Relaxed structures from a DFT study of these cases:
- an O vacancy near the interface of amorphous Al2O3 on amorphous InGa3Zn2O8
- an O vacancy with added H near the interface of amorphous Al2O3 on amorphous InGa3Zn2O8

They can include metastable forms and reference structures, such as a clean host or a free molecule. Learned potentials proposed many of the starting structures, and made any amorphous part.

A periodic cell (Al52Ga30HIn10O157Zn20, charge +2, net moment 1 μB), relaxed in r2SCAN:
270
Lattice="11 0 0 0 11 0 0 0 25.3497" pbc="T T T"
Ga 8.283 3.923 0.239
O 7.812 9.37 0.201
O 0.26 9.912 0.277
In 2.48 3.912 0.441
Zn 7.472 0.301 0.63
O 5.521 7.205 0.611
Zn 3.566 0.675 0.714
Ga 5.501 5.254 0.938
Ga 9.553 9.111 0.895
Ga 3.458 7.373 0.967
O 3.651 5.484 1.143
O 8.934 5.492 1.064
O 5.785 3.218 1.177
In 10.981 6.215 1.24
O 1.523 7.742 1.167
O 8.967 2.846 1.577
O 2.98 2.299 1.68
Zn 10.909 2.862 1.716
O 3.304 10.058 1.707
O 0.357 0.99 1.776
Zn 1.441 9.702 1.887
O 8.976 10.566 2.089
O 6.256 0.364 2.176
O 0.769 4.47 2.299
O 9.859 7.819 2.295
Ga 6.042 2.116 2.583
Zn 8.276 6.446 2.655
O 6.02 5.549 2.754
O 3.961 7.805 2.786
O 7.242 8.018 3.035
Ga 10.275 0.355 3.158
Zn 8.696 3.743 3.215
Ga 5.638 7.299 3.412
Ga 3.89 9.832 3.426
In 7.304 10.026 3.43
Ga 2.843 2.006 3.46
O 0.405 9.843 3.599
O 4.662 2.577 3.834
O 0.934 6.738 3.83
O 7.299 2.513 3.882
Zn 4.778 4.614 3.858
Ga 10.704 8.093 3.926
Ga 1.257 4.831 4.036
O 2.937 0.33 4.113
O 10.052 1.897 4.233
O 8.778 5.323 4.202
Zn 2.779 7.133 4.283
O 5.456 9.692 4.386
O 1.751 2.936 4.574
O 3.097 5.216 4.583
O 8.739 10.717 4.837
O 2.99 8.879 5.048
Ga 8.361 1.57 5.11
Zn 1.662 10.338 5.108
O 5.263 7.166 5.251
Ga 5.56 2.501 5.495
O 5.979 4.31 5.547
O 10.088 8.072 5.627
Zn 10.811 2.903 5.806
O 0.534 4.743 5.785
O 6.703 1.137 5.967
Ga 4.642 8.806 5.975
In 7.907 5.059 6.088
O 8.785 2.961 6.39
In 2.493 3.898 6.443
Zn 4.92 5.769 6.516
Zn 10.853 6.415 6.553
In 9.255 9.669 6.648
O 4.145 2.488 6.698
O 0.748 10.382 6.745
O 4.6 10.424 6.981
O 7.243 9.241 7.253
Ga 6.37 10.852 7.26
O 1.081 2.524 7.438
O 9.236 5.864 7.394
O 1.352 7.193 7.514
O 3.55 5.143 7.669
Zn 1.708 0.683 7.79
O 6.466 5.817 7.75
O 4.357 8.04 7.821
O 9.115 0.4 7.913
Ga 1.013 8.897 7.881
In 8.235 2.28 8.324
Ga 4.579 2.032 8.411
O 6.284 1.263 8.555
Zn 2.945 6.724 8.602
O 10.245 9.103 8.559
In 6.321 7.817 8.738
Ga 4.011 9.803 8.701
O 3.336 0.819 8.914
O 2.206 9.6 9.061
Ga 0.543 2.789 9.217
Ga 5.825 4.821 9.232
Zn 9.066 5.268 9.171
O 9.84 3.354 9.364
O 7.44 3.922 9.534
Ga 9.844 10.963 9.617
O 0.473 0.932 9.719
O 4.648 3.391 9.652
O 5.628 9.736 9.662
O 7.988 7.328 9.899
Ga 9.682 8.004 9.934
O 1.678 3.986 10.033
O 5.302 6.331 10.098
O 10.411 6.367 10.225
Zn 6.562 0.322 10.369
O 8.433 1.074 10.372
Zn 2.227 0.224 10.487
O 2.646 6.916 10.551
Ga 3.258 3.429 10.882
O 9.862 9.575 11.007
In 1.099 5.708 11.15
In 8.715 2.965 11.263
O 2.609 1.865 11.592
Zn 7.509 6.529 11.618
O 3.239 9.973 11.575
Ga 4.187 6.649 11.652
O 5.727 1.146 11.912
H 0.233 2.412 11.957
O 10.642 3.162 12.106
O 3.627 4.792 12.072
O 8.279 4.8 12.141
O 5.845 7.065 12.48
Zn 4.701 10.646 12.566
Ga 2.224 9.029 12.766
Ga 9.79 9.068 12.779
O 8.305 8.003 12.938
O 0.509 8.175 12.971
O 0.604 5.398 13.165
O 3.357 7.635 13.183
Ga 2.499 1.278 13.367
O 8.283 1.723 13.393
Ga 6.427 1.851 13.433
O 6.264 3.668 13.643
Ga 6.59 8.257 13.645
Zn 4.407 4.282 13.717
O 1.712 10.567 13.745
Al 0.073 3.814 13.802
Al 7.885 4.427 13.798
O 6.136 10.068 13.838
O 1.131 2.357 13.975
Al 0.626 6.83 14.187
O 9.707 10.116 14.309
O 9.427 3.937 14.573
Ga 9.217 0.889 14.768
O 7.466 5.784 14.824
O 4.231 5.747 15.047
Al 3.661 7.502 15.029
O 5.55 1.466 15.112
O 10.235 7.21 15.194
O 3.35 3.425 15.293
O 1.986 6.668 15.254
O 5.805 7.686 15.255
O 3.4 9.227 15.359
Al 6.214 10.856 15.443
Al 2.037 10.304 15.523
O 0.772 4.152 15.644
Al 5.856 5.888 15.745
Al 9.955 8.965 15.7
Al 1.233 2.37 15.797
Al 2.497 4.997 15.758
O 10.393 1.838 15.924
Al 8.708 6.538 15.879
O 7.89 0.27 15.973
O 2.274 0.978 15.992
Al 4.753 2.747 16.162
O 8.344 8.316 16.165
O 0.516 9.614 16.201
Al 9.697 3.515 16.385
O 5.795 4.187 16.516
O 5.659 9.787 16.687
Al 6.684 8.302 16.825
O 8.971 5.125 16.933
O 8.038 2.801 16.957
O 3.993 7.49 17.09
O 6.816 6.424 17.221
Al 4.091 9.234 17.288
Al 7.311 4.36 17.418
O 2.526 5.146 17.523
O 2.697 10.206 17.549
Al 7.905 1.151 17.554
O 4.29 1.962 17.645
O 1.487 2.541 17.727
Al 2.643 1.05 17.917
Al 0.993 9.567 17.962
Al 2.767 6.796 18.134
O 10.303 3.448 18.186
O 1.408 7.884 18.275
O 6.494 0.583 18.391
Al 1.203 4.271 18.402
O 9.347 0.807 18.499
O 10.262 9.081 18.463
O 0.859 0.241 18.63
Al 10.883 1.791 18.588
O 0.159 5.69 18.618
O 6.933 8.531 18.559
Al 9.502 5.009 18.997
Al 7.293 6.812 19.002
O 7.543 4.704 19.124
O 9.026 6.789 19.123
Al 10.76 7.399 19.061
Al 5.115 1.517 19.221
O 4.574 9.302 19.316
Al 9.468 10.295 19.466
O 3.34 0.915 19.633
Al 6.362 9.968 19.554
O 3.46 6.692 19.737
O 1.932 4.214 20.089
O 5.96 6.376 20.079
O 5.997 2.797 20.18
O 0.466 1.943 20.277
O 7.971 10.265 20.302
Al 0.992 0.192 20.524
Al 6.154 4.608 20.538
Al 4.849 7.772 20.468
O 5.551 0.345 20.61
O 2.062 9.738 20.554
O 9.855 4.668 20.709
Al 3.774 10.438 20.654
O 0.185 7.437 20.774
Al 2.981 5.453 20.868
O 10.438 10.416 20.884
O 6.224 8.766 21.201
Al 1.357 3.014 21.285
O 4.409 4.539 21.378
Al 1.719 8.164 21.547
Al 6.608 1.64 21.552
Al 0.108 5.778 21.629
O 3.635 8.268 21.765
O 8.285 2.347 21.949
Al 7.593 9.622 21.909
O 7.212 4.869 22.016
O 1.878 6.263 21.97
Al 8.868 4.189 22.106
O 1.039 0.453 22.311
O 2.735 2.434 22.267
O 0.519 4.012 22.431
O 3.884 10.896 22.495
Al 4.178 3.361 22.675
O 9.081 9.068 22.736
Al 10.629 10.234 22.658
O 6.994 0.12 22.754
O 5.648 2.413 22.859
O 9.802 5.951 22.852
O 0.839 8.868 23.04
Al 2.513 0.829 23.081
O 5.022 6.42 23.253
Al 6.581 5.782 23.402
Al 4.221 7.927 23.392
Al 9.278 7.467 23.547
Al 5.359 10.827 23.508
Al 8.714 1.733 23.568
O 10.003 0.55 23.94
O 9.295 3.577 23.906
O 7.58 7.141 23.963
O 5.457 9.124 23.99
Al 0.062 3.988 24.093
O 4.071 3.493 24.432
O 2.932 8.044 24.582
O 2.131 0.564 24.738
Al 5.706 2.575 24.763
O 6.662 4.631 24.797
Al 1.109 8.415 24.774
O 5.137 0.839 24.931
O 7.523 1.948 24.869
O 0.935 5.199 24.994
O 10.306 7.726 24.974
Al 6.601 8.218 25.011
O 0.555 2.624 25.103
Al 0.434 0.772 25.274

A periodic cell (Al52Ga30HIn10O157Zn20, charge +2, net moment 1 μB), relaxed in r2SCAN:
270
Lattice="11 0 0 0 11 0 0 0 25.3497" pbc="T T T"
Ga 8.286 3.901 0.246
O 7.813 9.368 0.205
O 0.249 9.901 0.276
In 2.483 3.908 0.439
Zn 7.456 0.298 0.635
O 5.535 7.209 0.65
Zn 3.562 0.662 0.688
Ga 9.546 9.104 0.903
Ga 5.505 5.261 0.952
Ga 3.438 7.365 0.995
O 8.919 5.475 1.083
O 5.779 3.216 1.191
O 3.65 5.479 1.156
In 10.96 6.203 1.229
O 1.502 7.729 1.184
O 8.966 2.828 1.595
O 2.97 2.284 1.672
Zn 10.911 2.86 1.699
O 3.279 10.065 1.717
O 0.342 0.982 1.766
Zn 1.418 9.696 1.893
O 8.952 10.555 2.103
O 6.242 0.364 2.184
O 0.753 4.472 2.303
O 9.839 7.805 2.302
Ga 6.021 2.113 2.596
Zn 8.255 6.432 2.669
O 5.995 5.549 2.784
O 3.933 7.807 2.808
Ga 10.253 0.361 3.146
O 7.231 8.003 3.1
Zn 8.691 3.711 3.235
Ga 5.61 7.3 3.44
Ga 3.85 9.838 3.439
In 7.271 10.02 3.442
Ga 2.816 2.001 3.453
O 0.367 9.838 3.597
O 4.635 2.573 3.843
O 7.26 2.507 3.919
Zn 4.739 4.607 3.861
O 0.908 6.733 3.878
Ga 10.673 8.088 3.939
Ga 1.23 4.826 4.046
O 2.89 0.331 4.124
O 10.01 1.883 4.244
O 8.76 5.299 4.213
Zn 2.756 7.135 4.31
O 5.413 9.709 4.4
O 1.722 2.933 4.565
O 3.069 5.211 4.605
O 8.683 10.714 4.864
Ga 8.323 1.559 5.147
O 2.934 8.892 5.069
Zn 1.604 10.358 5.118
O 5.194 7.189 5.276
Ga 5.538 2.5 5.504
O 5.938 4.317 5.578
O 10.058 8.057 5.646
Zn 10.787 2.868 5.806
O 0.5 4.713 5.799
O 6.677 1.157 6.045
Ga 4.586 8.841 5.997
In 7.871 5.044 6.086
O 8.76 2.951 6.424
In 2.456 3.876 6.453
Zn 4.858 5.778 6.521
Zn 10.799 6.378 6.541
O 4.111 2.487 6.698
In 9.207 9.672 6.655
O 0.6 10.353 6.706
O 4.556 10.452 7.01
O 7.192 9.233 7.247
Ga 6.331 10.847 7.328
O 1.051 2.453 7.425
O 9.181 5.853 7.406
O 1.256 7.127 7.605
O 3.489 5.152 7.681
O 6.405 5.876 7.764
O 4.261 8.071 7.847
Ga 0.902 8.851 7.819
Zn 1.607 0.574 7.871
O 9.038 0.394 7.968
Ga 4.532 2.006 8.401
In 8.158 2.28 8.36
O 6.234 1.262 8.623
Zn 2.907 6.739 8.634
O 10.165 9.087 8.577
In 6.245 7.857 8.734
Ga 3.926 9.843 8.737
O 2.085 9.669 8.924
O 3.288 0.83 8.973
Ga 0.496 2.773 9.174
Ga 5.774 4.859 9.209
Zn 8.97 5.242 9.166
O 9.795 3.332 9.398
O 7.388 3.97 9.537
O 4.632 3.406 9.607
O 5.589 9.755 9.619
Ga 9.777 10.964 9.661
O 0.412 0.938 9.754
O 1.625 4.066 9.899
O 7.873 7.392 9.945
O 5.021 6.347 10.008
Ga 9.582 8.025 9.954
O 10.214 6.351 10.321
O 8.355 1.063 10.438
Zn 6.424 0.321 10.465
Zn 2.176 0.3 10.591
O 2.349 6.999 10.713
Ga 3.213 3.523 10.754
O 9.856 9.577 11.051
In 0.87 5.554 11.179
In 8.787 2.903 11.329
O 3.171 9.843 11.343
O 2.482 2.025 11.501
Ga 4.353 6.517 11.738
Zn 7.756 6.497 11.677
H 0.408 2.627 11.937
O 5.51 0.98 12.029
O 3.6 4.794 12.04
Ga 2.241 8.421 11.958
O 10.757 3.334 12.082
O 8.332 4.723 12.184
O 6.025 6.944 12.455
Zn 4.401 10.461 12.777
Ga 9.846 9.113 12.854
O 8.411 7.975 12.99
O 0.616 8.275 12.979
O 3.533 7.633 13.065
O 0.554 5.502 13.242
Ga 2.715 1.844 13.336
O 8.263 1.718 13.391
Ga 6.368 1.786 13.41
O 2.667 0.037 13.644
O 6.25 3.612 13.627
Ga 6.658 8.212 13.634
Zn 4.328 4.078 13.685
Al 7.87 4.355 13.825
O 6.132 9.996 13.84
Al 0.078 3.9 13.888
O 1.096 2.412 14.012
Al 0.667 6.956 14.239
O 9.764 10.14 14.396
O 9.424 3.904 14.605
Ga 9.246 0.917 14.789
O 7.488 5.754 14.815
Al 3.736 7.475 14.914
O 4.238 5.668 14.959
O 5.529 1.413 15.122
O 2.073 6.709 15.21
O 5.772 7.63 15.203
O 10.308 7.282 15.297
O 3.445 9.194 15.328
Al 2.2 10.431 15.261
O 3.283 3.384 15.433
Al 6.271 10.823 15.422
O 0.79 4.212 15.678
Al 5.852 5.839 15.701
Al 1.295 2.417 15.844
Al 2.525 5.038 15.778
Al 8.745 6.553 15.84
Al 10.016 9.019 15.939
O 7.913 0.299 15.975
O 10.419 1.861 15.961
O 0.722 9.66 16.01
O 2.262 0.976 16.081
O 8.307 8.305 16.11
Al 4.766 2.713 16.193
Al 9.694 3.516 16.423
O 5.801 4.16 16.493
O 5.711 9.758 16.659
Al 6.671 8.245 16.824
O 8.983 5.147 16.925
O 8.034 2.825 16.985
O 4.066 7.476 17.088
Al 4.098 9.22 17.061
O 6.786 6.389 17.209
Al 7.306 4.403 17.415
O 2.561 5.196 17.538
Al 7.909 1.169 17.563
O 2.857 10.217 17.634
O 4.322 1.963 17.685
O 1.516 2.573 17.758
Al 1.141 9.616 17.783
Al 2.687 1.043 17.938
Al 2.825 6.844 18.148
O 10.246 9.118 18.088
O 10.31 3.457 18.196
O 1.437 7.93 18.207
O 6.51 0.573 18.393
Al 1.236 4.298 18.398
O 9.376 0.807 18.467
O 0.901 0.222 18.574
Al 10.914 1.794 18.561
O 0.178 5.708 18.56
O 6.94 8.509 18.551
Al 9.521 5.042 18.964
Al 7.306 6.802 19.008
Al 10.808 7.415 18.961
O 7.562 4.758 19.121
O 9.059 6.844 19.069
Al 5.147 1.521 19.246
Al 9.507 10.253 19.347
O 4.645 9.305 19.456
Al 6.388 9.956 19.554
O 3.364 0.939 19.679
O 3.457 6.72 19.766
O 1.924 4.226 20.096
O 5.97 6.387 20.1
O 6.024 2.828 20.179
O 0.488 1.905 20.252
O 8.033 10.213 20.25
Al 1.039 0.153 20.469
Al 4.884 7.796 20.526
O 5.623 0.376 20.635
Al 6.161 4.628 20.559
O 2.127 9.726 20.568
O 9.857 4.708 20.677
O 0.232 7.457 20.683
Al 3.815 10.448 20.658
O 10.506 10.299 20.764
Al 2.98 5.463 20.878
Al 1.346 3 21.271
O 6.291 8.741 21.276
O 4.407 4.547 21.394
Al 1.757 8.156 21.531
Al 6.633 1.674 21.556
Al 0.102 5.805 21.583
O 3.649 8.216 21.822
O 8.31 2.362 21.942
Al 7.649 9.638 21.891
O 7.232 4.874 22.028
O 1.853 6.253 21.971
Al 8.903 4.207 22.102
O 1.038 0.421 22.264
O 2.721 2.431 22.273
O 0.468 3.981 22.405
O 3.912 10.899 22.493
Al 10.656 10.202 22.593
Al 4.173 3.353 22.679
O 9.123 9.071 22.72
O 7.053 0.134 22.766
O 9.808 5.974 22.817
O 5.659 2.425 22.862
O 0.852 8.842 23.027
Al 2.508 0.805 23.054
O 5.035 6.402 23.325
Al 6.601 5.774 23.423
Al 4.231 7.91 23.441
Al 9.285 7.472 23.543
Al 5.392 10.822 23.502
Al 8.709 1.71 23.557
O 10.019 0.542 23.904
O 9.295 3.587 23.916
O 7.597 7.137 23.981
O 5.455 9.127 24.023
Al 0.067 3.966 24.082
O 4.069 3.481 24.437
O 2.93 8.036 24.616
O 2.122 0.539 24.712
Al 5.712 2.581 24.769
O 6.664 4.618 24.815
Al 1.103 8.405 24.774
O 5.154 0.836 24.93
O 7.534 1.95 24.875
O 0.931 5.181 24.989
O 10.306 7.714 24.975
Al 6.604 8.21 25.022
O 0.558 2.608 25.098
Al 0.425 0.755 25.253

A periodic cell (Al52Ga30HIn10O157Zn20, charge +3), relaxed in r2SCAN:
270
Lattice="11 0 0 0 11 0 0 0 25.3497" pbc="T T T"
Ga 8.281 3.926 0.232
O 7.817 9.38 0.206
O 0.265 9.915 0.283
In 2.477 3.918 0.443
Zn 7.462 0.307 0.633
O 5.514 7.198 0.59
Zn 3.566 0.684 0.72
Ga 5.502 5.253 0.939
Ga 9.557 9.118 0.901
Ga 3.457 7.37 0.979
O 8.928 5.497 1.064
O 5.788 3.225 1.177
O 3.652 5.483 1.157
In 10.977 6.216 1.236
O 1.524 7.741 1.179
O 8.976 2.855 1.569
O 2.984 2.308 1.684
Zn 10.914 2.872 1.712
O 3.32 10.07 1.725
O 0.374 1.001 1.768
Zn 1.461 9.697 1.884
O 8.987 10.567 2.106
O 6.263 0.363 2.191
O 0.771 4.479 2.305
O 9.864 7.822 2.302
Ga 6.056 2.121 2.582
Zn 8.28 6.465 2.652
O 6.032 5.551 2.752
O 3.974 7.814 2.793
O 7.236 8.034 3.013
Ga 10.305 0.359 3.143
Zn 8.688 3.782 3.187
Ga 5.647 7.294 3.412
Ga 3.921 9.845 3.439
In 7.321 10.032 3.446
Ga 2.853 2.004 3.46
O 0.422 9.844 3.597
O 4.673 2.583 3.832
Zn 4.787 4.616 3.85
O 7.326 2.527 3.861
O 0.939 6.743 3.858
Ga 10.709 8.099 3.93
Ga 1.265 4.837 4.04
O 2.963 0.337 4.135
O 10.087 1.875 4.233
O 8.79 5.343 4.199
Zn 2.787 7.137 4.287
O 5.477 9.714 4.427
O 1.768 2.934 4.583
O 3.111 5.219 4.582
O 8.732 10.711 4.883
Ga 8.386 1.579 5.08
O 3.018 8.875 5.058
Zn 1.673 10.315 5.091
O 5.295 7.167 5.255
Ga 5.556 2.508 5.495
O 5.998 4.303 5.547
O 10.119 8.105 5.641
Zn 10.849 2.891 5.797
O 0.56 4.74 5.798
O 6.715 1.155 5.937
Ga 4.659 8.792 5.987
In 7.942 5.054 6.09
O 8.82 2.956 6.369
In 2.522 3.905 6.434
Zn 4.965 5.765 6.513
Zn 10.898 6.439 6.541
O 4.149 2.44 6.715
In 9.294 9.68 6.69
O 0.883 10.414 6.79
O 4.618 10.406 7.029
Ga 6.389 10.86 7.188
O 7.285 9.278 7.346
O 9.283 5.872 7.381
O 1.136 2.512 7.456
O 1.422 7.23 7.451
Zn 1.93 0.738 7.663
O 3.606 5.114 7.666
O 6.515 5.807 7.741
O 4.441 8.021 7.843
O 9.257 0.413 7.94
Ga 1.094 8.92 7.908
In 8.314 2.257 8.298
Ga 4.639 2.007 8.426
O 6.341 1.224 8.533
Zn 2.97 6.702 8.551
O 10.329 9.101 8.581
Ga 4.083 9.752 8.748
In 6.384 7.79 8.771
O 3.382 0.813 8.959
Zn 9.197 5.253 9.149
O 2.296 9.53 9.138
Ga 0.595 2.731 9.236
Ga 5.887 4.795 9.215
O 9.901 3.338 9.349
O 7.493 3.883 9.492
O 4.711 3.368 9.656
Ga 9.928 10.962 9.666
O 0.529 0.941 9.906
O 8.068 7.323 9.893
O 5.595 9.694 9.874
Ga 9.763 7.992 9.953
O 1.706 3.885 10.144
O 5.418 6.283 10.132
O 10.505 6.355 10.223
Zn 6.666 0.322 10.323
O 8.491 1.072 10.377
Zn 2.268 0.105 10.485
O 2.725 6.831 10.468
Ga 3.338 3.4 10.895
O 9.897 9.563 11.028
In 8.653 2.996 11.225
In 1.188 5.703 11.189
Zn 7.505 6.545 11.595
Ga 4.222 6.628 11.631
O 2.9 1.787 11.688
O 3.199 10.007 11.777
O 5.76 1.079 11.869
H 0.112 2.51 11.865
O 10.539 3.239 12.117
O 3.649 4.768 12.069
O 8.178 4.792 12.143
Zn 4.971 10.35 12.234
O 5.865 7.191 12.421
Ga 9.83 9.073 12.806
O 8.369 7.961 12.966
Ga 2.325 9.021 13.043
O 3.309 7.412 13.123
O 0.538 8.232 13.079
Ga 2.059 1.262 13.152
O 0.565 5.451 13.177
Ga 6.367 1.827 13.399
O 8.227 1.781 13.423
O 6.177 3.644 13.655
Ga 6.662 8.225 13.681
O 1.452 10.706 13.725
Al 10.978 3.903 13.802
Zn 4.332 4.292 13.75
Al 7.805 4.397 13.798
O 6.172 10.03 13.813
O 1.107 2.525 13.951
Al 0.602 6.861 14.231
O 9.618 10.126 14.326
O 9.364 3.988 14.59
Ga 9.154 0.902 14.774
O 7.405 5.78 14.815
O 3.1 9.191 14.845
O 5.423 1.424 15.039
Al 3.634 7.482 15.005
O 4.179 5.72 15.117
O 10.203 7.213 15.247
O 5.72 7.667 15.229
O 3.266 3.417 15.324
O 1.953 6.67 15.299
Al 6.141 10.841 15.407
Al 1.954 10.346 15.496
O 0.7 4.191 15.688
Al 5.82 5.857 15.75
Al 9.879 8.97 15.707
Al 1.243 2.433 15.784
Al 2.452 5.012 15.787
O 2.248 1.011 15.943
O 10.377 1.857 15.884
Al 8.669 6.521 15.861
O 7.806 0.276 15.968
Al 4.704 2.723 16.136
O 8.251 8.301 16.127
O 0.449 9.635 16.18
Al 9.684 3.527 16.387
O 5.774 4.144 16.502
O 5.521 9.776 16.636
Al 6.59 8.292 16.79
O 8.908 5.123 16.944
O 8.027 2.778 16.971
O 3.878 7.633 17.041
O 6.719 6.428 17.229
Al 7.275 4.317 17.427
O 2.698 10.17 17.377
O 2.505 5.165 17.546
Al 7.879 1.127 17.557
O 4.283 1.933 17.627
Al 4.142 9.267 17.618
O 1.478 2.55 17.712
Al 2.627 1.045 17.873
Al 0.949 9.562 17.911
Al 2.727 6.826 18.117
O 10.291 3.453 18.186
O 1.375 7.911 18.301
O 6.475 0.54 18.405
Al 1.159 4.286 18.395
O 10.218 9.086 18.432
O 9.347 0.794 18.48
O 6.844 8.547 18.53
O 0.891 0.23 18.591
Al 10.882 1.788 18.563
O 0.116 5.71 18.603
Al 9.463 5.023 18.99
Al 7.245 6.822 18.982
O 7.509 4.699 19.123
O 8.977 6.808 19.114
Al 10.719 7.411 19.065
Al 5.101 1.503 19.219
O 4.551 9.311 19.381
Al 9.463 10.297 19.465
O 3.34 0.869 19.594
Al 6.375 9.973 19.6
O 3.46 6.716 19.716
O 1.9 4.223 20.076
O 5.953 6.378 20.099
O 0.474 1.931 20.249
O 5.986 2.785 20.173
O 7.979 10.258 20.319
Al 1.001 0.189 20.51
Al 6.146 4.601 20.538
Al 4.851 7.743 20.542
O 5.537 0.342 20.629
O 2.069 9.741 20.565
O 9.834 4.681 20.699
Al 3.764 10.452 20.716
Al 2.966 5.456 20.835
O 0.155 7.449 20.775
O 10.452 10.408 20.868
O 6.228 8.774 21.203
Al 1.34 3.015 21.273
O 4.391 4.539 21.355
Al 1.704 8.166 21.548
Al 6.601 1.646 21.561
Al 0.093 5.783 21.618
O 3.629 8.288 21.786
O 8.281 2.345 21.949
O 1.87 6.272 21.941
Al 7.598 9.623 21.935
O 7.204 4.864 22.015
Al 8.862 4.19 22.104
O 1.038 0.463 22.3
O 2.728 2.443 22.251
O 0.503 4.014 22.417
O 3.878 10.915 22.523
Al 4.168 3.373 22.668
O 9.089 9.074 22.743
Al 10.634 10.241 22.654
O 6.989 0.124 22.762
O 5.638 2.422 22.858
O 9.799 5.953 22.855
O 0.839 8.873 23.043
Al 2.5 0.852 23.09
O 5.031 6.441 23.199
Al 6.582 5.79 23.397
Al 4.219 7.934 23.413
Al 5.359 10.839 23.529
Al 8.718 1.74 23.571
Al 9.282 7.47 23.552
O 10.008 0.554 23.936
O 9.294 3.582 23.902
O 7.58 7.151 23.961
O 5.459 9.133 23.999
Al 0.061 3.997 24.086
O 4.063 3.505 24.427
O 2.929 8.041 24.595
O 2.131 0.57 24.743
Al 5.705 2.591 24.762
O 6.655 4.635 24.789
Al 1.106 8.417 24.78
O 5.143 0.853 24.947
O 7.524 1.955 24.869
O 0.935 5.206 24.99
O 10.308 7.729 24.979
Al 6.606 8.225 25.019
O 0.558 2.633 25.095
Al 0.434 0.778 25.274
